Relaxed structures: R-3m NaScO2(0001) on P63/mmc MoTe2(0001)

4 cells of NaScO2(0001) on 3 of MoTe2(0001), with [11-20] along [1-100]; the film is strained by −2.7% and −2.7% in the plane and +1.2% along its normal. The learned potential PET-MAD placed the film on the substrate, for up to three pairs of terminations. DFT then relaxed up to 6 Å on each side of the interface, with the rest of the substrate held and the rest of the film rigid, and the same atoms of each slab alone.

The interface (12 Mo, 16 Na, 32 O, 16 Sc and 24 Te atoms), relaxed in r2SCAN+rVV10:
100
Lattice="0 6.1415 0 -5.3187 -3.0708 0 0 0 64" pbc="T T F"
Te -3.551 -2.047 7.625
Te -1.778 1.024 7.625
Te -0.005 4.094 7.625
Mo -1.78 -1.023 9.415
Mo -3.553 2.048 9.415
Mo -0.007 2.048 9.415
Te -3.552 -2.047 11.208
Te -1.779 1.024 11.208
Te -0.006 4.094 11.208
Te -1.773 -1.024 14.686
Te -3.546 2.047 14.686
Te 0 2.047 14.686
Mo -3.546 -2.047 16.482
Mo -1.773 1.024 16.482
Mo 0 4.094 16.482
Te -1.773 -1.024 18.277
Te -3.546 2.047 18.277
Te 0 2.047 18.277
Te -3.546 -2.047 21.806
Te -1.773 1.024 21.806
Te 0 4.094 21.806
Mo -1.773 -1.024 23.601
Mo -3.546 2.047 23.601
Mo 0 2.047 23.601
Te -3.546 -2.047 25.396
Te -1.773 1.024 25.396
Te 0 4.094 25.396
Te -3.536 2.056 28.824
Te -5.309 -1.015 28.864
Te -1.763 -1.015 28.858
Mo -1.795 1.045 30.644
Mo -5.283 1.055 30.645
Mo -3.532 4.07 30.646
Te -5.304 -1.015 32.401
Te -1.769 -1.015 32.412
Te -3.535 2.059 32.479
Na -0.85 0.572 35.19
Na -0.833 3.64 35.189
O -5.258 -0.965 36.531
O -5.257 2.107 36.524
O -2.521 0.571 36.61
O -2.517 3.64 36.607
Sc -4.308 0.571 37.607
Sc -4.307 3.642 37.602
Sc -1.68 -0.964 37.728
Sc -1.679 2.107 37.731
O -3.465 -0.965 38.794
O -0.76 0.57 38.828
O -3.466 2.107 38.795
O -0.76 3.643 38.829
Na -5.204 -0.966 40.383
Na -2.568 0.57 40.394
Na -5.205 2.107 40.383
Na -2.567 3.642 40.394
O -4.33 -2.5 41.978
O -1.671 -0.965 41.978
O -4.33 0.57 41.978
O -1.671 2.106 41.978
Sc -3.443 -0.965 43.115
Sc -0.784 0.57 43.115
Sc -3.443 2.106 43.115
Sc -0.784 3.641 43.115
O -5.217 -0.965 44.251
O -2.557 0.57 44.251
O -5.217 2.105 44.251
O -2.557 3.641 44.251
Na -4.33 0.57 45.823
Na -1.671 2.106 45.823
Na -4.33 3.641 45.823
Na -1.671 5.176 45.823
O -3.443 -0.965 47.395
O -0.784 0.57 47.395
O -3.443 2.106 47.395
O -0.784 3.641 47.395
Sc -5.216 -0.965 48.532
Sc -2.557 0.57 48.532
Sc -5.216 2.106 48.532
Sc -2.557 3.641 48.532
O -1.671 -0.965 49.668
O -4.33 0.57 49.668
O -1.671 2.105 49.668
O -4.33 3.641 49.668
Na -3.436 -0.965 51.247
Na -3.436 2.106 51.247
Na -0.792 0.57 51.257
Na -0.792 3.641 51.257
O -5.237 -0.965 52.789
O -2.536 0.572 52.813
O -5.237 2.106 52.789
O -2.536 3.642 52.813
Sc -4.317 0.572 53.883
Sc -4.317 3.643 53.883
Sc -1.692 -0.963 54
Sc -1.692 2.108 54
O -3.475 -0.964 55.001
O -3.475 2.107 55.001
O -0.745 0.573 55.086
O -0.745 3.644 55.086
Na -5.157 -0.964 56.415
Na -5.157 2.107 56.415

The strained slab of R-3m NaScO2(0001) alone (16 Na, 32 O and 16 Sc atoms), relaxed in r2SCAN+rVV10:
64
Lattice="0 6.1415 0 -5.3187 -3.0708 0 0 0 34.56" pbc="T T F"
Na -0.846 0.574 6.692
Na -0.845 3.645 6.693
O -5.256 -0.962 7.968
O -5.256 2.109 7.968
O -2.522 0.574 8.063
O -2.522 3.645 8.063
Sc -4.305 0.574 9.07
Sc -4.305 3.645 9.07
Sc -1.682 -0.962 9.198
Sc -1.682 2.109 9.198
O -3.467 -0.962 10.251
O -0.759 0.574 10.282
O -3.467 2.109 10.251
O -0.759 3.645 10.282
Na -5.205 -0.962 11.843
Na -5.205 2.109 11.843
Na -2.567 0.575 11.857
Na -2.566 3.645 11.857
O -4.329 -2.497 13.436
O -1.67 -0.961 13.436
O -4.329 0.574 13.436
O -1.67 2.11 13.436
Sc -3.443 -0.962 14.572
Sc -0.783 0.574 14.572
Sc -3.443 2.109 14.572
Sc -0.783 3.645 14.572
O -5.216 -0.962 15.708
O -2.557 0.574 15.708
O -5.216 2.109 15.708
O -2.557 3.645 15.708
Na -4.329 -2.497 17.28
Na -1.67 -0.961 17.28
Na -4.329 0.574 17.28
Na -1.67 2.11 17.28
O -3.443 -0.961 18.853
O -0.783 0.574 18.853
O -3.443 2.109 18.853
O -0.783 3.645 18.853
Sc -5.216 -0.962 19.989
Sc -2.556 0.574 19.989
Sc -5.216 2.109 19.989
Sc -2.556 3.645 19.989
O -4.33 -2.497 21.125
O -1.67 -0.962 21.125
O -4.33 0.574 21.125
O -1.67 2.109 21.125
Na -3.436 -0.961 22.704
Na -0.791 0.574 22.714
Na -3.436 2.11 22.704
Na -0.791 3.644 22.714
O -5.237 -0.961 24.246
O -5.237 2.11 24.246
O -2.535 0.575 24.27
O -2.535 3.646 24.27
Sc -4.317 0.576 25.34
Sc -4.317 3.647 25.34
Sc -1.691 -0.959 25.457
Sc -1.691 2.111 25.457
O -3.475 -0.96 26.458
O -0.744 0.577 26.543
O -3.475 2.111 26.458
O -0.744 3.647 26.543
Na -5.157 -0.96 27.872
Na -5.157 2.111 27.872
